Relaxed structures: amorphous Al60Zr29La11 oxide

A learned potential made each cell by melting and quenching, and DFT then relaxed it at 0 K.

A cell of the glass, with its volume free (Al22La4O61Zr11), relaxed in r2SCAN+rVV10:
98
Lattice="10.508 0 0 0 10.508 0 0 0 10.508" pbc="T T T"
O 0.927 4.976 0.125
Zr 9.765 6.159 0.121
O 3.641 8.764 0.108
O 1.162 9.19 0.156
Al 10.097 9.694 0.626
Zr 5.4 7.408 0.685
Zr 2.898 4.778 0.931
O 8.983 8.402 1.13
La 0.044 2.651 1.188
O 4.905 3.598 1.342
Al 2.306 8.499 1.255
O 7.964 1.633 1.392
O 8.714 4.829 1.352
O 4.39 0.543 1.538
Al 6.749 4.348 1.555
O 2.405 2.862 1.654
O 2.301 6.814 1.676
O 10.204 0.359 1.927
O 6.131 5.962 1.907
Al 4.237 2.174 2.246
O 10.275 6.691 2.311
O 5.031 8.253 2.507
O 2.484 9.554 2.62
Al 8.588 0.559 2.655
O 0.616 4.406 2.796
Al 4.274 9.786 2.784
Al 9.138 8.22 2.923
Al 1.354 6.069 2.966
O 2.959 4.999 3.186
O 7.28 4.1 3.309
Zr 9.161 5.19 3.333
O 5.572 1.779 3.449
O 8.025 9.602 3.406
Al 1.89 3.243 3.506
O 3.146 1.975 3.731
O 0.664 1.967 3.845
O 0.049 8.908 3.826
O 8.305 6.923 3.918
O 8.54 1.706 4.023
Al 6.973 2.537 4.046
Zr 1.711 0.107 4.251
La 6.002 6.287 4.272
O 4.024 10.291 4.431
O 0.844 6.301 4.721
O 9.777 4.037 4.912
Al 3.425 4.91 4.912
Al 9.884 2.17 5.129
O 4.784 3.882 5.053
Al 0.582 8.005 5.199
O 2.016 3.91 5.252
Zr 4.423 1.8 5.394
O 5.899 8.259 5.361
O 2.083 8.848 5.454
O 3.753 6.439 5.71
O 10.414 0.569 5.801
O 6.706 2.224 5.756
Al 0.609 4.83 5.754
La 7.756 9.56 5.851
Zr 4.126 8.903 6.049
O 2.512 0.919 6.094
O 7.512 5.055 6.355
O 9.987 8.023 6.523
O 5.284 0.139 6.566
Al 7.645 3.347 6.736
O 9.324 2.762 6.892
Al 1.05 0.723 7.123
O 0.806 4.856 7.457
O 4.376 2.358 7.614
O 7.382 8.009 7.619
Al 5.878 1.196 7.867
O 3.745 8.514 7.939
O 1.223 2.19 8.13
La 3.125 6.001 8.063
Zr 7.45 6.059 8.125
Al 0.215 8.201 8.083
O 1.029 9.788 8.091
O 7.354 0.183 8.209
O 6.892 2.754 8.204
Al 10.295 3.576 8.248
O 5.569 5.24 8.267
Al 2.914 2.063 8.646
O 1.624 7.443 8.802
O 9.111 5.101 8.903
Al 2.45 9.172 9.125
O 9.512 7.753 9.249
O 3.171 0.418 9.332
Zr 5.308 3.633 9.436
Zr 7.738 8.934 9.429
O 9.606 2.665 9.641
O 3.203 3.568 9.593
O 5.577 1.362 9.701
Zr 7.859 1.687 9.877
O 7.099 6.951 10.049
O 9.066 10.456 9.958
O 4.183 5.911 10.366
Al 4.611 10.472 10.392
O 7 3.673 10.466
O 6.05 9.35 10.46

A cell of the glass, with its volume free (Al22La4O61Zr11), relaxed in r2SCAN+rVV10:
98
Lattice="10.5635 0 0 0 10.5635 0 0 0 10.5635" pbc="T T T"
O 3.493 0.238 0.163
Al 5.893 5.471 0.317
O 10.514 2.712 0.373
O 7.626 5.757 0.405
O 2.094 8.441 0.612
O 8.206 1.458 0.693
Zr 1.388 6.38 0.744
Al 5.451 10.44 0.693
O 10.032 6.778 0.751
O 5.444 1.701 0.866
Al 6.956 2.624 0.864
O 7.017 9.607 1.222
O 10.009 10.332 1.223
O 4.788 4.562 1.481
Al 3.026 9.687 1.504
O 5.597 6.909 1.567
Al 8.22 0.109 1.851
O 4.692 9.352 1.903
Zr 0.733 3.127 2.155
O 2.675 2.762 2.253
Al 6.316 8.362 2.332
O 7.383 3.496 2.351
O 0.609 5.17 2.48
Al 4.466 6.018 2.519
O 2.754 6.332 2.518
La 8.662 5.614 2.597
O 7.94 7.646 2.849
O 2.029 10.286 2.79
O 6.736 1.071 2.924
Al 0.182 10.356 2.879
La 5.001 2.992 3.236
O 0.563 1.524 3.363
O 8.974 0.215 3.462
Al 1.757 5.571 3.808
O 4.313 0.828 3.9
O 9.756 3.548 3.873
O 0.137 8.925 3.93
Al 5.845 0.053 4.099
Zr 8.117 2.147 4.055
O 5.075 5.465 4.054
O 6.179 8.938 4.06
Zr 2.411 1.284 4.349
O 2.227 4.173 4.743
O 3.23 8.195 4.745
Al 1.465 8.299 4.828
O 6.677 3.404 4.926
La 8.448 8.618 4.913
O 1.02 6.577 5.005
O 6.902 0.72 5.38
O 7.958 6.149 5.411
Al 10.406 3.239 5.549
Zr 6.226 5.126 5.666
O 2.432 10.462 5.749
O 3.863 2.46 5.826
O 8.996 2.215 5.93
O 1.094 2.034 5.977
Al 2.99 3.92 6.356
O 10.185 4.686 6.569
O 1.321 8.535 6.617
Zr 3.605 8.735 6.564
O 9.74 10.248 6.685
O 4.526 4.808 6.871
Al 4.841 1.633 7.041
Al 8.796 5.748 7.041
Zr 7.961 0.903 7.099
O 9.596 7.4 7.144
O 7.49 9.282 7.113
O 4.768 10.419 7.136
Zr 1.02 0.218 7.196
Zr 0.989 6.468 7.222
O 2.997 6.848 7.294
O 6.419 2.224 7.641
O 7.293 4.936 7.577
O 5.356 7.61 7.639
O 1.875 4.353 7.712
Al 4.408 6.154 8.05
Al 9.115 8.992 8.083
O 2.652 9.63 8.445
O 3.886 1.775 8.537
Al 6.502 8.699 8.479
Al 7.281 3.485 8.57
O 0.725 1.647 8.702
O 8.88 2.709 8.728
O 8.384 0.04 8.927
O 9.62 5.456 8.868
Al 4.031 0.046 8.99
Zr 0.25 3.718 8.981
O 0.092 9.574 9.031
O 1.266 7.026 9.228
O 8.024 7.93 9.199
Al 1.557 8.723 9.514
O 5.541 9.78 9.549
O 4.624 5.631 9.661
Zr 9.802 0.876 10.05
Al 8.817 6.587 10.04
O 6.445 3.698 10.103
La 3.687 3.098 10.413
O 1.601 4.538 10.487

A cell of the glass, with its volume free (Al24La4O64Zr11), relaxed in r2SCAN+rVV10:
103
Lattice="10.6934 0 0 0 10.6934 0 0 0 10.6934" pbc="T T T"
O 5.708 2.478 0.131
O 0.763 4.449 0.092
O 7.735 9.053 0.121
O 4.954 9.119 0.356
Al 5.363 5.726 0.492
O 1.674 7.647 0.545
Zr 10.203 1.118 0.568
Al 9.639 4.118 0.698
O 1.487 1.702 0.802
La 6.484 0.317 0.887
Al 3.438 8.279 0.922
O 3.319 3.452 1.053
O 7.927 3.773 1.139
O 6.634 6.936 1.055
O 2.471 9.799 1.235
Al 0.785 9.154 1.293
O 4.32 1.047 1.587
O 9.924 8.114 1.579
Al 8.066 8.054 1.656
O 8.587 0.881 1.802
Al 4.876 2.882 1.835
O 10.364 5.505 1.804
Zr 1.525 3.743 1.854
O 5.424 4.65 1.861
O 10.126 2.88 1.966
Zr 2.554 0.775 2.475
O 4.01 7.571 2.456
O 0.349 10.429 2.621
Al 8.342 2.535 2.695
O 7.416 9.342 2.74
O 6.463 2.309 2.775
Zr 7.129 5.244 2.914
O 8.312 6.848 2.974
O 2.452 5 3.334
Zr 10.318 6.769 3.413
O 1.469 7.7 3.357
O 1.622 2.526 3.542
Al 2.929 6.692 3.497
O 4.115 2.59 3.645
Zr 9.087 10.22 3.558
O 8.337 4 3.779
O 3.001 10.139 3.883
O 8.717 1.468 4.202
O 6.04 6.231 4.246
La 5.203 8.962 4.212
Al 5.619 2.047 4.342
Al 2.894 3.634 4.497
O 10.07 8.633 4.496
O 5.997 0.389 4.755
O 10.423 5.476 4.899
Zr 1.398 9.324 4.877
O 3.543 7.015 5.125
La 10.342 2.954 5.411
O 8.232 10.011 5.457
Al 7.573 1 5.616
O 4.256 4.339 5.576
O 0.662 0.334 5.675
O 6.516 2.566 5.771
O 1.954 3.556 6.04
Zr 5.316 6.027 6.022
O 1.038 7.443 6.281
O 5.686 8.076 6.35
O 2.928 9.239 6.269
Al 10.369 6.331 6.443
Al 2.735 7.448 6.709
O 8.64 1.624 6.835
O 8.909 7.275 6.832
Al 8.978 9.08 6.752
O 6.784 5.102 7.129
Al 3.327 4.006 7.175
Al 6.36 3.345 7.351
O 9.929 4.906 7.435
Al 0.664 0.434 7.465
O 3.495 5.871 7.541
Al 6.158 8.955 7.792
O 10.234 9.801 7.834
O 0.074 2.08 7.907
O 4.714 3.097 7.913
Al 3.323 9.763 7.917
O 7.791 9.492 8.016
O 2.223 0.36 8.316
O 4.98 10.149 8.277
O 2.964 8.123 8.448
Al 8.933 1.897 8.534
Zr 8.052 6.151 8.546
O 7.484 2.975 8.719
O 2.388 3.633 8.69
Zr 0.457 3.99 8.817
O 6.406 7.51 8.866
O 1.192 6.095 9
Al 2.908 6.53 9.157
O 9.349 7.651 9.444
Al 9.115 9.521 9.423
O 8.706 0.605 9.73
La 3.514 1.915 9.772
O 6.378 5.126 9.874
O 9.785 2.798 10.03
O 9.178 5.243 10
Al 6.965 3.563 10.314
Al 6.246 8.136 10.474
O 3.978 6.599 10.563
Zr 0.024 6.667 10.61
O 10.598 9.924 10.606

A cell of the glass, with its volume free (Al22La4O61Zr11), relaxed in r2SCAN+rVV10:
98
Lattice="10.6604 0 0 0 10.6604 0 0 0 10.6604" pbc="T T T"
Al 4.505 2.892 0.176
O 6.701 6.958 0.225
Al 6.838 1.38 0.514
O 9.388 4.076 0.495
O 5.046 1.131 0.652
O 1.678 10.481 0.721
Zr 8.355 5.852 0.769
O 8.916 8.061 0.943
Zr 6.395 8.821 1.014
O 9.908 0.669 1.203
O 1.124 2.597 1.232
O 1.239 5.237 1.244
O 3.593 6.966 1.234
O 7.364 10.42 1.574
Al 0.013 3.967 1.71
Zr 3.25 5.04 1.817
Al 0.914 0.901 1.914
O 4.098 3.221 1.902
Zr 2.674 8.912 1.94
O 7.458 2.092 2.064
O 7.102 4.953 2.145
O 4.755 9.492 2.092
Al 9.994 7.936 2.38
O 9.583 6.215 2.522
O 1.041 8.081 2.695
O 6.325 7.62 2.829
Zr 8.742 0.467 2.95
Al 7.873 3.527 2.896
La 4.454 1.208 3.033
O 2.247 0.152 3.105
O 9.62 3.723 3.149
O 10.654 1.125 3.461
O 9.301 9.158 3.521
O 4.213 5.501 3.586
Zr 6.185 5.802 3.809
O 3.401 8.319 3.815
Al 5.131 8.638 3.783
O 1.223 4.795 4.24
O 7.191 3.901 4.49
Zr 9.793 5.394 4.54
Al 1.276 0.792 4.614
O 2.456 2.246 4.599
O 5.346 10.199 4.591
O 8.066 1.216 4.658
O 7.982 6.328 4.887
La 2.286 6.805 4.959
O 5.127 2.365 5.22
O 10.553 7.21 5.185
O 5.625 7.5 5.213
Al 9.873 8.855 5.199
Al 1.196 3.483 5.532
O 0.559 9.978 5.606
Zr 7.006 2.28 5.895
Al 7.323 7.561 5.9
Al 3.566 2.411 6.014
O 0.646 1.841 6.114
O 10.333 4.336 6.219
O 8.382 8.902 6.202
Al 4.929 10.444 6.251
O 2.544 3.689 6.739
O 3.6 0.839 6.768
O 3.556 6.245 6.826
O 6.32 0.519 7.126
Al 4.906 7.324 7.162
O 4.649 9.046 7.238
O 6.655 6.875 7.325
Zr 0.407 0.401 7.442
O 9.129 0.494 7.537
O 7.648 3.155 7.599
O 5.011 3.925 7.946
Zr 7.65 10.047 8.256
Zr 3.285 4.808 8.36
La 9.627 4.107 8.502
O 1.881 10.148 8.472
Al 6.512 3.823 8.793
O 4.958 6.884 8.987
O 8.197 8.144 8.961
La 4.123 0.102 9.144
Al 6.814 6.87 9.09
O 0.168 1.792 9.298
O 7.508 5.2 9.318
O 2.383 6.479 9.276
O 1.238 4.289 9.381
O 10.238 9.771 9.52
O 3.149 2.283 9.754
O 9.914 6.24 9.761
O 6.143 9.586 9.769
O 7.977 0.857 9.852
Al 9.689 8.082 9.979
Al 1.435 9.399 9.99
Al 1.495 2.685 10.12
Al 3.702 7.224 10.144
Al 9.688 0.689 10.157
O 6.229 2.91 10.248
Al 0.986 6.048 10.272
O 3.23 8.905 10.355
O 3.93 4.649 10.516
O 0.771 7.885 10.622

A cell of the glass, with its volume free (Al23La5O64Zr11), relaxed in r2SCAN+rVV10:
103
Lattice="10.7831 0 0 0 10.7831 0 0 0 10.7831" pbc="T T T"
O 4.033 5.747 0.309
O 7.142 9.589 0.285
La 8.947 8.089 0.385
O 0.369 2.482 0.51
La 8.975 4.246 0.508
Al 10.325 0.878 0.828
O 5.941 1.183 0.751
Al 5.29 2.91 0.864
O 3.446 3.061 0.87
O 1.345 5.116 0.952
O 5.276 7.697 1.145
O 6.963 3.616 1.322
Zr 2.117 9.442 1.43
O 8.874 1.614 1.474
O 9.462 6.162 1.605
O 4.123 9.973 1.721
Zr 1.732 3.346 1.845
Al 4.153 6.503 1.906
O 0.597 0.146 1.991
Zr 6.09 9.386 1.999
O 0.1 8.285 2.138
Zr 0.551 6.268 2.375
O 2.647 7.358 2.36
Zr 7.266 1.951 2.532
O 8.106 8.796 2.59
O 5.17 2.872 2.823
O 10.655 4.144 2.88
O 5.081 5.861 3.22
O 6.406 0.239 3.361
La 3.994 0.877 3.359
O 1.819 1.955 3.445
Al 9.65 8.776 3.429
O 2.29 9.916 3.445
O 2.811 4.443 3.482
Al 0.819 0.362 3.739
Al 4.628 4.245 3.804
O 5.685 8.663 4.006
O 7.802 2.689 4.304
O 10.212 1.625 4.394
O 0.735 6.168 4.482
O 10.538 9.884 4.451
Zr 9.853 3.638 4.624
O 9.311 7.508 4.611
La 7.059 6.685 4.712
La 3.375 8.246 4.778
Al 1.959 5.005 4.961
Al 6.319 10.084 5.034
Al 1.908 2.183 5.273
O 5.674 4.441 5.27
O 8.42 4.868 5.31
O 3.612 2.536 5.407
O 4.788 0.087 5.468
O 1.674 0.476 5.503
O 0.991 3.652 5.588
O 7.999 10.47 5.573
Al 9.177 0.981 5.69
Al 10.666 7.289 5.738
O 3.212 5.867 5.773
Al 7.222 3.527 5.929
O 1.394 8.281 5.958
Al 0.591 9.952 6.164
Al 4.566 1.517 6.509
O 6.431 8.952 6.504
O 8.801 2.551 6.568
Al 4.635 5.217 6.55
O 6.124 2.279 6.773
O 5.679 6.596 6.815
O 10.293 0.429 6.901
O 9.975 8.811 6.853
Al 8.179 9.096 6.912
O 0.158 6.32 7.229
O 8.185 7.23 7.34
O 3.607 8.503 7.388
O 7.144 4.448 7.739
Al 5.33 8.272 7.724
O 4.479 4.097 7.841
O 1.422 9.814 8.016
O 3.904 1.137 8.07
Zr 1.808 7.55 8.115
Al 8.935 2.544 8.33
Al 7.036 6.169 8.261
Al 9.633 6.745 8.341
Al 6.027 3.187 8.372
O 8.184 9.953 8.518
O 2.824 6.039 8.71
Zr 10.272 10.149 8.725
O 5.296 9.795 8.949
O 1.97 3.164 9.026
Zr 3.197 10.312 8.98
O 7.402 2.056 9.069
O 9.867 3.854 9.096
O 5.786 7.187 9.148
O 10.137 1.42 9.154
O 10.656 7.898 9.292
Al 0.428 2.775 9.536
Zr 3.42 4.303 9.626
O 8.423 6.167 9.567
Zr 6.7 0.177 9.757
O 5.315 3.422 9.969
O 3.038 8.347 10.084
Al 4.482 7.309 10.33
O 2.199 10.771 10.626
O 9.972 10.188 10.721

A cell of the glass, with its volume free (Al24La4O64Zr11), relaxed in r2SCAN+rVV10:
103
Lattice="10.7574 0 0 0 10.7574 0 0 0 10.7574" pbc="T T T"
O 7.232 5.634 0.017
O 1.435 9.393 0.021
O 2.099 1.354 0.141
O 8.047 2.921 0.274
Al 5.874 10.223 0.34
O 4.016 10.533 0.441
Al 2.903 5.835 0.501
O 10.19 0.088 0.755
Al 1.864 2.956 0.838
Al 1.183 0.058 0.978
O 9.785 5.047 1.087
O 4.466 6.035 1.227
O 5.675 3.665 1.277
O 6.442 0.927 1.429
Al 5.124 7.763 1.39
Zr 8.422 6.554 1.52
O 1.696 6.16 1.726
O 3.407 8.325 1.666
Zr 8.551 10.509 1.72
O 0.733 3.492 2.096
O 5.868 9.329 2.142
O 3.054 2.726 2.295
Al 5.596 5.154 2.299
O 6.42 6.861 2.339
Zr 7.163 2.573 2.378
Al 0.28 5.231 2.386
O 8.517 8.516 2.37
O 1.769 0.225 2.633
La 4.186 0.655 2.785
Al 2.346 7.454 2.761
O 8.692 1.411 3.027
O 7.301 4.594 3.012
O 9.846 6.497 3.048
O 0.964 8.329 3.337
O 10.082 10.149 3.484
Al 9.874 8.264 3.731
Zr 6.752 8.355 3.847
Zr 1.839 3.044 3.905
O 6.083 2.019 4.03
O 5.012 4.993 3.958
O 1.169 5.098 4.003
Al 1.146 10.002 3.951
O 3.529 7.177 4.093
Al 9.819 0.879 4.498
O 10.701 2.505 4.605
O 3.123 1.557 4.746
Al 6.708 4.9 4.796
O 8.326 8.896 4.856
O 5.403 9.289 4.96
O 2.582 9.611 5.013
O 7.094 6.636 5.131
Al 3.881 8.519 5.191
Al 0.455 6.051 5.303
Al 7.134 2.053 5.446
O 10.287 7.548 5.386
O 0.464 0.098 5.471
O 7.875 3.687 5.474
Zr 3.787 5.582 5.544
O 2.892 3.829 5.673
O 8.71 1.381 5.798
Al 9.623 3.205 5.882
O 10.095 4.973 6.121
O 1.931 6.377 6.19
O 5.555 4.648 6.293
Zr 4.089 2.188 6.394
Zr 8.521 7.497 6.47
O 4.04 7.654 6.741
O 6.051 1.75 6.763
Zr 1.761 10.285 6.861
O 3.644 0.377 7.152
O 10.346 3.039 7.535
O 0.987 8.63 7.728
O 7.968 8.975 7.68
Al 10.356 4.924 7.932
Al 5.704 5.071 7.992
O 9.58 6.694 8.046
Zr 2.346 7.185 8.04
O 3.923 5.405 8.125
O 6.858 6.431 8.16
La 5.696 8.804 8.212
O 3.342 2.655 8.335
O 1.359 0.762 8.399
O 1.293 5.237 8.45
La 7.402 1.48 8.782
Al 0.044 1.869 8.776
Al 2.733 4.241 8.812
O 9.478 0.74 8.851
O 3.293 9.351 8.874
O 6.15 3.717 9.014
O 9.103 4.618 9.202
O 5.535 0.264 9.333
Zr 3.389 0.659 9.349
Al 8.279 6.235 9.329
La 9.944 9.279 9.465
O 2.778 7.094 10.05
O 0.251 2.898 10.216
O 8.925 7.434 10.531
O 5.308 8.453 10.515
Al 6.646 4.017 10.634
O 2.693 4.221 10.595
Al 9.586 3.78 10.685
Al 3.127 8.836 10.67
O 7.681 10.088 10.67
